Relaxed structures from a DFT study of C on As's site next to a vacancy of As in AlAs (F-43m)

They can include metastable forms and reference structures, such as a clean host or a free molecule. Learned potentials proposed many of the starting structures, and made any amorphous part.

A periodic cell (Al128As126C, charge -2), relaxed in HSE06:
255
Lattice="-11.3653 11.3653 11.3653 11.3653 -11.3653 11.3653 11.3653 11.3653 -11.3653" pbc="T T T"
Al 11.334 10.96 -10.935
Al 11.28 8.947 -8.919
As 12.703 7.34 -7.341
As 9.889 9.963 -7.125
Al 11.384 5.826 -5.828
Al 8.503 8.534 -5.703
As 12.768 4.349 -4.35
As 9.944 7.122 -4.296
As 7.081 9.947 -4.264
As 4.245 7.086 -4.246
As 4.241 12.806 -4.238
Al 8.532 5.689 -2.864
Al 14.205 5.708 -2.883
Al 11.37 8.542 -2.879
Al 8.529 11.371 -2.869
Al 17.04 2.843 -2.845
Al 2.843 5.64 -2.814
Al 5.671 8.52 -2.836
Al 2.826 11.376 -2.824
Al 5.668 14.237 -2.825
Al 2.83 17.201 -2.726
As 12.779 1.452 -1.452
As 18.445 1.417 -1.417
As 4.248 4.208 -1.405
As 9.94 4.262 -1.434
As 15.614 4.28 -1.441
As 1.421 7.083 -1.403
As 7.099 7.094 -1.425
As 12.782 7.116 -1.441
As 4.254 9.947 -1.408
As 9.942 9.945 -1.437
As 1.416 12.807 -1.403
As 7.109 12.793 -1.432
As 4.265 15.672 -1.404
As 1.558 18.734 -1.219
Al 17.024 0.001 0.009
Al 2.833 2.731 0.02
Al 8.512 2.811 -0.022
Al 19.882 2.812 0.019
Al 14.197 2.859 -0.011
Al 0.003 5.645 0.019
Al 5.674 5.652 -0.009
Al 11.362 5.691 -0.013
Al 2.836 8.516 0.013
Al 8.522 8.523 -0.008
Al -0.006 11.375 0.006
Al 5.692 11.374 0.001
Al 11.367 11.359 -0.009
Al 2.847 14.246 0.006
Al 0.057 17.182 0
As 4.363 1.357 1.322
As 18.441 -1.42 1.421
As 9.956 1.423 1.413
As 15.608 1.443 1.429
As 21.273 1.382 1.437
As 1.421 4.211 1.419
As 7.125 4.258 1.409
As 12.785 4.28 1.422
As 18.454 4.26 1.425
As 4.266 7.09 1.421
As 9.952 7.115 1.421
As 1.409 9.944 1.429
As 7.114 9.948 1.429
As 4.269 12.802 1.418
As 1.427 15.682 1.409
Al 2.965 -0.444 2.275
Al 8.497 -0.017 2.784
Al 0.018 2.749 2.84
Al 5.701 2.79 2.784
Al 11.364 2.851 2.842
Al 2.836 5.647 2.823
Al 8.533 5.684 2.837
Al 5.688 8.517 2.841
Al -2.848 11.375 2.849
Al 2.844 11.376 2.832
Al 0.007 14.248 2.817
Al 5.683 14.238 2.842
Al 2.833 17.188 2.774
Al 14.192 0.014 2.851
Al 19.824 0.036 2.874
Al 17.01 2.882 2.868
Al -2.846 5.667 2.855
Al 14.196 5.709 2.858
Al -0.021 8.518 2.85
Al 11.369 8.534 2.857
Al 8.54 11.366 2.865
As 1.521 1.178 4.001
As 4.289 -1.434 4.172
As 9.939 -1.416 4.244
As 7.125 1.414 4.244
As -1.408 4.224 4.244
As 4.266 4.208 4.216
As 1.414 7.084 4.245
As 1.423 12.81 4.239
As -1.419 15.663 4.238
As 4.24 15.7 4.212
As 12.777 -4.299 4.297
As 15.604 -1.422 4.27
As 12.788 1.452 4.287
As 18.407 1.453 4.289
As 9.957 4.277 4.273
As 15.613 4.321 4.311
As -4.265 7.104 4.28
As 7.11 7.098 4.268
As 12.789 7.128 4.289
As -1.445 9.942 4.28
As 4.262 9.946 4.255
As 9.97 9.954 4.305
As -4.269 12.788 4.28
As 7.105 12.798 4.271
Al 2.814 2.695 5.524
Al 2.831 -2.817 5.572
Al 0.024 0.007 5.576
Al 5.676 -0.02 5.622
Al 2.841 14.259 5.643
Al 8.553 -2.854 5.689
Al 14.196 -2.853 5.697
Al 11.357 0.009 5.68
Al 17.012 0.011 5.7
Al 8.53 2.838 5.673
Al -2.855 2.854 5.687
Al 14.191 2.898 5.731
Al 5.671 5.648 5.653
Al -0.008 5.656 5.669
Al 11.369 5.704 5.712
Al -2.884 8.537 5.733
Al 2.83 8.515 5.66
Al 8.533 8.522 5.706
Al -5.678 11.369 5.743
Al 0.005 11.378 5.66
Al 5.681 11.371 5.684
Al -2.83 14.23 5.668
Al -5.706 5.757 5.763
As 4.245 -4.236 7.049
As 1.42 -1.416 7.048
As 1.436 4.179 7.012
As 9.963 -4.285 7.124
As 7.11 -1.42 7.08
As 12.776 -1.419 7.111
As -1.405 1.409 7.056
As 4.259 1.398 7.055
As 9.957 1.44 7.115
As -4.269 4.283 7.116
As 7.106 4.257 7.094
As -1.418 7.096 7.095
As 4.246 7.08 7.071
As 9.965 7.127 7.144
As 1.419 9.946 7.085
As 7.095 9.945 7.115
As -1.404 12.803 7.079
As 4.247 12.812 7.078
As -4.264 15.627 7.101
As 7.106 15.622 7.103
As 12.804 4.345 7.181
As -7.079 7.214 7.22
As -4.316 9.928 7.187
As -7.129 12.695 7.223
As 9.962 12.753 7.151
Al 8.551 -5.724 8.539
Al 11.372 -2.853 8.542
Al 5.683 -2.845 8.493
Al 2.835 -0.011 8.486
Al 8.524 0.004 8.515
Al -0.013 2.841 8.489
Al 5.671 2.825 8.491
Al 11.369 2.882 8.543
Al 2.826 5.629 8.466
Al -2.883 5.739 8.537
Al 8.522 5.689 8.524
Al 0 8.521 8.514
Al 5.65 8.514 8.504
Al -2.832 11.376 8.497
Al 2.832 11.38 8.503
Al -5.669 14.176 8.523
Al 0.009 14.259 8.468
Al 11.412 8.535 8.597
Al 8.529 11.344 8.567
Al -5.912 8.802 8.811
Al -8.263 11.11 8.863
As 7.107 -4.274 9.928
As 4.267 -1.418 9.926
As 9.942 -1.42 9.947
As 1.41 1.413 9.92
As 7.111 1.437 9.936
As 4.243 4.235 9.922
As -1.434 4.277 9.922
As 1.426 7.071 9.911
As 7.048 7.082 9.923
As -4.314 7.187 9.929
As -1.413 9.944 9.933
As 4.24 9.947 9.935
As -4.264 12.741 9.931
As 9.972 -7.168 9.964
As 9.979 4.328 9.968
As 9.933 9.924 9.992
C -7.012 10.001 9.966
As -9.941 12.47 10.183
Al -5.845 11.183 11.088
Al 8.47 8.499 11.333
Al 0.003 11.371 11.344
Al 5.677 -5.679 11.362
Al 2.843 -2.837 11.355
Al 8.518 -2.849 11.363
Al 5.688 0.004 11.356
Al -2.829 2.841 11.361
Al 2.831 2.819 11.355
Al 8.536 2.878 11.359
Al -5.651 5.723 11.374
Al 0.003 5.669 11.356
Al 5.65 5.663 11.356
Al -2.848 8.525 11.37
Al 2.829 8.505 11.353
Al -8.109 9.092 11.397
As -7.064 7.189 12.717
As -4.306 9.965 12.708
As 4.261 -4.252 12.788
As 9.936 -4.276 12.786
As 1.426 -1.419 12.787
As 7.102 -1.42 12.787
As -1.411 1.413 12.789
As 4.26 1.412 12.787
As 9.938 1.437 12.788
As 1.419 4.242 12.788
As -4.238 4.265 12.784
As 7.086 4.267 12.787
As -1.405 7.096 12.781
As 4.237 7.083 12.794
As 9.909 7.143 12.772
As 1.419 9.942 12.784
Al 5.68 -2.834 14.225
Al 2.855 -0.014 14.226
Al 0.02 2.811 14.228
Al 5.676 2.836 14.219
Al 2.834 5.65 14.233
Al -2.802 5.661 14.215
Al 8.515 5.711 14.189
Al -5.615 8.491 14.192
Al 0.006 8.507 14.219
Al 5.659 8.526 14.201
As -4.208 7.082 15.634
As 7.074 7.102 15.624
As 4.27 -1.421 15.66
As 1.435 1.394 15.66
As -1.396 4.231 15.65
As 4.241 4.218 15.672
Al -5.673 5.689 17.034
Al 2.839 -2.826 17.113
Al 0.062 -0.031 17.135
Al -2.817 2.819 17.081
Al 2.854 2.767 17.137
Al 0.021 5.614 17.112
Al 5.67 5.673 17.052
As 1.51 -1.398 18.595
As 1.411 4.158 18.569
Al 0.069 2.641 20.053

A periodic cell (Al128As126C, charge +2), relaxed in DD-r2SCAN (12.1% exact exchange):
255
Lattice="-11.3351 11.3351 11.3351 11.3351 -11.3351 11.3351 11.3351 11.3351 -11.3351" pbc="T T T"
As 9.882 12.769 -9.872
As 9.931 9.852 -7.182
Al 8.472 8.481 -5.689
Al 14.088 8.493 -5.683
Al 11.326 11.255 -5.683
Al 8.495 14.157 -5.674
Al 5.652 16.995 -5.653
As 9.915 7.082 -4.273
As 15.55 7.088 -4.289
As 7.084 9.916 -4.266
As 9.921 12.717 -4.289
As 7.081 15.577 -4.251
As 12.74 9.907 -4.237
As 4.218 18.411 -4.216
Al 8.501 5.668 -2.842
Al 14.159 5.664 -2.841
Al 5.666 8.5 -2.842
Al 11.314 8.481 -2.825
Al 2.826 11.339 -2.828
Al 8.497 11.325 -2.841
Al 5.659 14.165 -2.832
As 1.452 1.437 -1.434
As 7.092 1.423 -1.425
As 18.419 1.402 -1.403
As 15.582 4.247 -1.423
As 4.256 4.258 -1.425
As 9.921 4.254 -1.425
As 7.087 7.088 -1.425
As 12.749 7.079 -1.418
As 4.25 9.92 -1.423
As 9.912 9.916 -1.418
As 7.081 12.748 -1.423
As 4.235 15.586 -1.403
Al 3.142 19.494 -0.327
Al 11.341 0.001 -0.002
Al 8.515 2.838 -0.002
Al 14.178 2.818 -0.001
Al 2.822 2.899 0.007
Al 19.796 2.867 -0.005
Al 5.671 5.682 -0.002
Al 11.338 5.661 0.003
Al 16.987 5.674 -0.008
Al 2.834 8.508 -0.002
Al 8.495 8.504 0.003
Al 14.162 8.5 0
Al -0.008 11.336 0.01
Al 5.652 11.345 -0.001
Al 11.333 11.329 0
Al 2.781 14.195 0.009
Al 8.507 14.153 -0.008
Al 5.7 16.963 -0.005
Al -0.293 17.184 0.3
As 7.124 -1.418 1.417
As 12.751 -1.416 1.418
As 9.926 1.423 1.417
As 15.604 1.39 1.412
As 4.287 1.454 1.37
As 12.76 4.241 1.414
As 1.415 4.291 1.417
As 7.102 4.269 1.406
As 18.399 4.263 1.428
As 4.256 7.093 1.417
As 9.922 7.089 1.414
As 15.578 7.085 1.418
As 1.418 9.917 1.418
As 7.074 9.926 1.414
As 9.918 12.745 1.418
As 4.223 12.771 1.412
As 1.323 15.629 1.397
As 7.097 15.565 1.428
As 4.267 18.384 1.463
Al 11.339 -2.831 2.836
Al 17.002 -2.846 2.846
Al 19.771 -0.054 2.827
Al 8.529 0.012 2.847
Al 14.167 -0.001 2.837
Al 11.342 2.839 2.84
Al 16.989 2.825 2.835
Al 0.001 2.89 2.815
Al 2.845 5.696 2.847
Al 8.514 5.681 2.842
Al 14.166 5.663 2.833
Al 0.003 8.505 2.836
Al 5.672 8.508 2.84
Al 11.338 8.505 2.833
Al 2.832 11.334 2.837
Al 8.496 11.332 2.833
Al -0.013 14.169 2.847
Al 5.659 14.156 2.835
Al 2.779 16.938 2.827
Al 5.714 2.881 2.85
Al -0.566 19.271 2.866
Al 3.178 0.345 3.163
As 15.582 -1.421 4.25
As 18.415 1.407 4.246
As -1.419 9.918 4.249
As 1.412 12.748 4.25
As -1.45 15.642 4.176
As 4.24 15.582 4.246
As 1.35 18.433 4.153
As 4.269 -1.463 4.267
As 9.927 -1.409 4.264
As 1.37 1.436 4.267
As 7.09 1.419 4.256
As 12.752 1.421 4.257
As 15.578 4.248 4.257
As -1.425 4.255 4.253
As 4.252 4.257 4.256
As 9.919 4.253 4.256
As 1.424 7.094 4.264
As 7.086 7.086 4.256
As 12.747 7.079 4.251
As 4.254 9.918 4.257
As 9.913 9.914 4.251
As 7.081 12.745 4.257
Al -2.834 14.203 5.627
Al -0.02 16.974 5.646
Al 8.51 -2.834 5.667
Al 14.166 -2.834 5.667
Al 5.701 0.007 5.702
Al 11.337 0.018 5.689
Al 16.989 -0.003 5.667
Al 8.51 2.844 5.686
Al 14.162 2.836 5.679
Al 2.84 2.867 5.702
Al -0.001 5.677 5.667
Al 5.677 5.677 5.686
Al 11.327 5.676 5.677
Al -2.83 8.497 5.66
Al 2.851 8.504 5.689
Al 8.509 8.494 5.677
Al 14.172 8.49 5.656
Al 0 11.333 5.667
Al 5.669 11.329 5.679
Al 11.323 11.339 5.656
Al 2.83 14.155 5.667
Al 8.493 14.154 5.682
Al 5.655 16.997 5.661
As 9.918 -4.253 7.086
As 15.608 -4.254 7.057
As 7.094 -1.428 7.094
As 12.752 -1.415 7.087
As 4.247 1.414 7.084
As 9.923 1.443 7.116
As 15.579 1.417 7.089
As 1.405 4.26 7.094
As 7.088 4.255 7.097
As 12.731 4.252 7.1
As -1.42 7.085 7.086
As 4.276 7.09 7.116
As 9.915 7.082 7.11
As -4.243 9.928 7.073
As 1.418 9.919 7.087
As 7.085 9.897 7.099
As 12.743 9.91 7.066
As 4.251 12.746 7.089
As 9.909 12.719 7.119
As -7.083 12.754 7.081
As -1.421 12.775 7.057
As -4.249 15.588 7.075
As 1.414 15.586 7.069
As 7.075 15.583 7.084
Al 11.32 -8.468 8.468
Al 8.488 -5.661 8.494
Al 14.18 -5.653 8.484
Al 5.642 -2.837 8.487
Al 11.333 -2.827 8.5
Al 2.832 -0.001 8.51
Al 8.506 0.006 8.512
Al -0.004 2.809 8.487
Al 5.67 2.837 8.508
Al 14.119 5.65 8.538
Al -2.828 5.655 8.494
Al 2.839 5.673 8.511
Al 8.494 5.661 8.542
Al -5.635 8.487 8.468
Al 0.006 8.499 8.5
Al 11.346 8.513 8.495
Al -2.82 11.347 8.484
Al 2.837 11.328 8.507
Al 8.483 11.286 8.538
Al -5.663 14.174 8.492
Al -0.002 14.168 8.493
Al 5.663 14.161 8.503
Al 11.319 2.876 8.563
Al 5.709 8.486 8.563
As 9.912 -7.08 9.919
As 7.068 -4.249 9.907
As 12.759 -4.245 9.908
As 4.245 -1.42 9.917
As 9.917 -1.419 9.922
As 1.413 1.412 9.917
As 7.08 1.413 9.918
As 12.74 1.419 9.926
As -1.416 4.234 9.907
As 4.246 4.246 9.918
As -4.247 7.079 9.919
As 1.414 7.083 9.922
As -1.412 9.926 9.908
As 4.252 9.907 9.926
As -7.064 9.954 9.901
As 1.418 12.752 9.912
As 9.925 4.319 10.001
As 7.152 7.092 10.001
As 12.617 7.051 10.014
As 9.884 9.784 10.014
Al 10.992 11.643 11.008
Al 11.323 -5.639 11.321
Al 8.488 -2.83 11.329
Al 5.664 0 11.337
Al 2.834 2.831 11.337
Al 8.492 2.84 11.33
Al 0.003 5.655 11.329
Al 5.673 5.659 11.33
Al -2.805 8.49 11.321
Al 2.834 8.494 11.345
Al -5.603 11.323 11.342
Al 5.693 11.283 11.344
Al 8.682 8.209 11.635
As 7.109 4.276 12.746
As 7.127 9.825 12.732
As 9.908 -4.244 12.754
As 1.42 -1.413 12.753
As 7.078 -1.419 12.752
As 4.262 1.429 12.754
As 9.909 1.42 12.752
As 1.414 4.244 12.752
C 9.838 7.005 12.775
As -1.41 7.075 12.754
As 4.253 7.076 12.752
Al 8.642 5.809 13.926
Al 8.49 -5.657 14.172
Al 5.663 -2.836 14.167
Al 2.84 0.007 14.165
Al 8.5 -0.001 14.164
Al -0.003 2.83 14.167
Al 5.689 2.856 14.165
Al -2.824 5.656 14.172
Al 2.832 5.667 14.164
Al -5.612 8.503 14.15
As 7.14 7.052 15.511
As 7.068 -4.253 15.599
As 4.249 -1.418 15.586
As 1.415 1.416 15.586
As 7.086 1.421 15.579
As -1.419 4.234 15.599
As 4.254 4.253 15.579
As -4.247 7.077 15.588
As 1.416 7.083 15.584
Al 5.67 0.003 16.989
Al 2.837 2.836 16.989
Al -0.005 5.672 16.995
Al 5.701 5.668 16.962
As 1.426 4.259 18.409
Al 2.821 -0.012 19.781

A periodic cell (Al128As126C), relaxed in DD-r2SCAN (12.1% exact exchange):
255
Lattice="-11.3351 11.3351 11.3351 11.3351 -11.3351 11.3351 11.3351 11.3351 -11.3351" pbc="T T T"
As 9.982 12.683 -9.91
As 9.928 9.843 -7.176
Al 8.478 8.482 -5.695
Al 14.111 8.514 -5.735
Al 11.347 11.278 -5.735
Al 8.499 14.163 -5.676
Al 5.644 17.006 -5.642
As 9.916 7.083 -4.27
As 15.547 7.097 -4.302
As 7.086 9.918 -4.267
As 12.74 9.907 -4.265
As 9.93 12.715 -4.302
As 4.247 12.76 -4.245
As 7.079 15.582 -4.249
As 4.212 18.42 -4.206
Al 8.504 5.671 -2.842
Al 14.167 5.67 -2.849
Al 5.668 8.503 -2.843
Al 11.325 8.492 -2.841
Al 8.503 11.334 -2.849
Al 5.652 14.183 -2.823
Al 2.776 17.064 -2.721
As 1.445 1.406 -1.399
As 7.101 1.432 -1.432
As 18.435 1.396 -1.395
As 15.589 4.248 -1.426
As 4.264 4.268 -1.432
As 9.923 4.256 -1.422
As 7.088 7.09 -1.422
As 12.753 7.084 -1.423
As 4.25 9.922 -1.422
As 9.916 9.92 -1.423
As 7.081 12.756 -1.426
As 4.229 15.602 -1.395
As 1.333 18.485 -1.233
Al 5.691 0.02 -0.015
Al 11.338 0.002 -0.001
Al 8.509 2.841 -0.001
Al 14.183 2.821 -0.001
Al 2.853 2.858 -0.015
Al 0.004 5.672 -0.001
Al 5.674 5.677 -0.001
Al 11.341 5.666 0
Al 17.013 5.654 -0.004
Al 2.834 8.505 -0.001
Al 8.499 8.508 0
Al 5.654 11.35 -0.001
Al 2.777 14.212 0.015
Al 8.487 14.18 -0.004
Al 0.182 -0.077 0.091
Al -0.265 17.234 0.274
As 7.084 -1.414 1.414
As 12.753 -1.417 1.418
As 4.243 1.41 1.385
As 9.922 1.421 1.419
As 15.609 1.392 1.412
As 7.079 4.246 1.417
As 12.761 4.244 1.416
As 18.44 4.227 1.414
As 1.419 4.251 1.414
As 4.254 7.09 1.419
As 9.918 7.085 1.417
As 15.591 7.075 1.414
As 1.416 9.92 1.418
As 7.077 9.928 1.416
As 4.225 12.776 1.412
As 9.908 12.758 1.414
As 1.328 15.648 1.4
As 7.06 15.607 1.414
As 4.181 18.484 1.425
Al 2.721 -0.111 2.575
Al 11.335 -2.832 2.838
Al 17.015 -2.836 2.838
Al 8.504 0 2.832
Al 14.169 0.006 2.839
Al 19.819 -0.035 2.811
Al -0.002 2.827 2.829
Al 5.656 2.824 2.834
Al 11.337 2.84 2.842
Al 17.003 2.828 2.835
Al 2.833 5.671 2.832
Al 8.5 5.667 2.84
Al 14.168 5.667 2.838
Al 0 8.502 2.838
Al 5.673 8.504 2.842
Al 11.336 8.504 2.837
Al 2.839 11.336 2.839
Al 8.5 11.336 2.838
Al -0.003 14.182 2.838
Al 5.661 14.171 2.835
Al 2.798 16.986 2.811
Al -0.504 19.333 2.81
As 4.164 -1.41 4.147
As 1.423 1.331 4.147
As 15.585 -1.417 4.247
As 7.078 1.413 4.246
As 18.428 1.406 4.24
As -1.416 4.248 4.246
As 4.246 4.245 4.246
As 1.416 12.752 4.247
As -1.448 15.644 4.171
As 4.239 15.595 4.24
As 1.341 18.43 4.159
As 9.921 -1.407 4.259
As 12.755 1.433 4.267
As 9.919 4.256 4.262
As 15.583 4.25 4.259
As -4.265 7.079 4.263
As 1.426 7.088 4.259
As 7.088 7.086 4.262
As 12.75 7.084 4.257
As -1.423 9.917 4.253
As 4.266 9.923 4.267
As 9.917 9.917 4.257
As 7.083 12.751 4.259
Al 5.614 -0.007 5.61
Al 2.826 2.782 5.61
Al -2.829 14.207 5.62
Al -0.02 16.98 5.64
Al 11.333 -5.675 5.672
Al 8.497 -2.832 5.664
Al 14.168 -2.83 5.664
Al 11.332 0.021 5.685
Al 16.996 0.005 5.662
Al 8.496 2.835 5.675
Al 14.158 2.862 5.7
Al 0.001 5.664 5.664
Al 5.668 5.663 5.675
Al 11.329 5.681 5.691
Al -2.842 8.5 5.672
Al 2.853 8.499 5.685
Al 8.513 8.497 5.691
Al 14.161 8.504 5.68
Al 0.003 11.335 5.664
Al 5.694 11.326 5.7
Al 11.337 11.328 5.68
Al 8.504 14.146 5.693
Al 2.838 14.163 5.662
Al 5.661 17.001 5.66
As 7.051 -1.412 7.047
As 1.421 4.218 7.047
As 12.753 -7.095 7.094
As 9.914 -4.252 7.085
As 15.608 -4.251 7.054
As 12.75 -1.412 7.086
As 4.238 1.405 7.064
As 9.92 1.447 7.112
As 7.086 4.254 7.092
As 12.746 4.293 7.137
As -1.419 7.081 7.085
As 4.28 7.088 7.112
As 9.924 7.091 7.122
As -4.263 9.92 7.094
As 1.42 9.918 7.086
As 7.126 9.914 7.137
As 12.747 9.914 7.106
As 4.258 12.749 7.09
As 9.918 12.714 7.129
As -7.075 12.762 7.074
As -1.419 12.775 7.054
As -4.243 15.595 7.068
As 1.416 15.588 7.068
As 7.08 15.581 7.086
Al 11.333 -8.517 8.518
Al 8.498 -5.673 8.502
Al 14.18 -5.658 8.482
Al 5.644 -2.835 8.471
Al 11.331 -2.831 8.5
Al 2.826 -0.007 8.489
Al 8.481 0.003 8.482
Al 14.161 0.01 8.506
Al -0.002 2.812 8.471
Al 5.66 2.827 8.488
Al 2.836 5.649 8.482
Al -2.84 5.666 8.502
Al 8.497 5.664 8.537
Al -5.684 8.501 8.518
Al 0.002 8.498 8.5
Al -2.825 11.348 8.482
Al 2.843 11.328 8.506
Al -5.657 14.18 8.487
Al 0 14.17 8.492
Al 5.681 14.154 8.512
Al 11.319 2.889 8.559
Al 5.722 8.486 8.559
Al 11.341 8.508 8.56
Al 8.562 11.278 8.614
As 9.922 -7.09 9.925
As 7.07 -4.249 9.901
As 12.758 -4.249 9.91
As 4.246 -1.419 9.909
As 9.904 -1.414 9.907
As 1.414 1.413 9.909
As 7.079 1.417 9.91
As 12.74 1.426 9.925
As -1.416 4.237 9.901
As 4.25 4.246 9.91
As -4.257 7.089 9.925
As 1.419 7.071 9.907
As -7.096 9.947 9.936
As -1.416 9.925 9.91
As 4.259 9.908 9.925
As 1.42 12.752 9.913
As 9.934 4.331 10.001
As 7.164 7.101 10.001
As 9.983 9.835 10.102
Al 8.542 -8.542 11.343
Al 2.835 -2.836 11.333
Al 8.491 -2.834 11.326
Al -0.004 0.003 11.333
Al 5.665 0.002 11.33
Al 11.323 0.003 11.336
Al 2.835 2.832 11.33
Al 8.497 2.851 11.321
Al -5.709 5.709 11.343
Al -0.001 5.659 11.326
Al 5.683 5.664 11.321
Al -2.83 8.506 11.334
Al 2.836 8.49 11.336
Al -8.579 8.683 11.425
Al 5.71 11.28 11.35
Al 8.732 8.238 11.609
As 7.079 -1.419 12.75
As 9.912 1.425 12.748
As 1.413 4.246 12.75
As 7.122 4.289 12.746
As 4.257 7.08 12.748
As 7.146 9.831 12.735
As 9.913 -4.248 12.751
As 1.42 -1.413 12.751
As 4.265 1.432 12.752
C 9.856 7.023 12.771
As -1.416 7.08 12.751
Al 8.67 5.838 13.919
Al 8.495 -5.668 14.171
Al 5.664 -2.836 14.171
Al 2.842 0.009 14.168
Al 8.503 0.002 14.16
Al -0.003 2.831 14.171
Al 5.697 2.864 14.16
Al -2.836 5.662 14.171
Al 2.835 5.67 14.16
Al -5.676 8.5 14.165
As 7.141 7.054 15.506
As 4.247 -1.419 15.59
As 1.414 1.414 15.59
As 7.088 1.421 15.576
As -1.423 4.237 15.599
As 4.254 4.255 15.576
As -4.254 7.086 15.581
As 1.415 7.079 15.588
Al 5.672 0.004 16.995
Al 2.837 2.839 16.995
Al 5.704 5.673 16.955
Al 2.846 0.013 19.822
